Relaxed crystal structures

V3Cr5Ag2 (P4/mmm), relaxed in r2SCAN:
{"group": "P4/mmm", "cell": {"a": 2.984, "c": 16.219}, "sites": [["V", "1a", 0, 0, 0], ["V", "2g", 0, 0, 0.1767], ["Cr", "1d", 0.5, 0.5, 0.5], ["Cr", "2g", 0, 0, 0.4085], ["Cr", "2h", 0.5, 0.5, 0.091], ["Ag", "2h", 0.5, 0.5, 0.2911]]}

V3Cr5Ag2 (P4mm), relaxed in r2SCAN:
{"group": "P4mm", "cell": {"a": 2.978, "c": 15.957}, "sites": [["Cr", "1a", 0, 0, 0], ["Cr", "1b", 0.5, 0.5, 0.0897], ["Cr", "1a", 0, 0, 0.1836], ["Cr", "1b", 0.5, 0.5, 0.2761], ["Cr", "1a", 0, 0, 0.3682], ["V", "1b", 0.5, 0.5, 0.4629], ["V", "1a", 0, 0, 0.5556], ["V", "1b", 0.5, 0.5, 0.641], ["Ag", "1a", 0, 0, 0.7584], ["Ag", "1b", 0.5, 0.5, 0.8814]]}

V3Cr5Ag2 (P4mm), relaxed in r2SCAN:
{"group": "P4mm", "cell": {"a": 2.939, "c": 16.357}, "sites": [["V", "1a", 0, 0, 0], ["Cr", "1b", 0.5, 0.5, 0.0971], ["Cr", "1a", 0, 0, 0.1867], ["Cr", "1b", 0.5, 0.5, 0.2778], ["Cr", "1a", 0, 0, 0.3681], ["Cr", "1b", 0.5, 0.5, 0.4581], ["V", "1a", 0, 0, 0.5497], ["V", "1b", 0.5, 0.5, 0.6397], ["Ag", "1a", 0, 0, 0.7567], ["Ag", "1b", 0.5, 0.5, 0.8798]]}

V3Cr5Ag2 (P4/nmm), relaxed in r2SCAN:
{"group": "P4/nmm", "origin": 2, "cell": {"a": 2.963, "c": 63.917}, "sites": [["V", "2c", 0.25, 0.25, 0.0118], ["V", "2c", 0.75, 0.75, 0.0353], ["V", "2c", 0.25, 0.25, 0.0588], ["V", "2c", 0.75, 0.75, 0.0823], ["V", "2c", 0.25, 0.25, 0.1057], ["V", "2c", 0.75, 0.75, 0.1295], ["Cr", "2c", 0.25, 0.25, 0.1528], ["Cr", "2c", 0.75, 0.75, 0.1758], ["Cr", "2c", 0.25, 0.25, 0.1989], ["Cr", "2c", 0.75, 0.75, 0.2221], ["Cr", "2c", 0.25, 0.25, 0.2453], ["Cr", "2c", 0.75, 0.75, 0.2685], ["Cr", "2c", 0.25, 0.25, 0.2918], ["Cr", "2c", 0.75, 0.75, 0.3149], ["Cr", "2c", 0.25, 0.25, 0.3384], ["Cr", "2c", 0.75, 0.75, 0.3609], ["Ag", "2c", 0.25, 0.25, 0.3911], ["Ag", "2c", 0.75, 0.75, 0.4221], ["Ag", "2c", 0.25, 0.25, 0.4533], ["Ag", "2c", 0.75, 0.75, 0.4844]]}
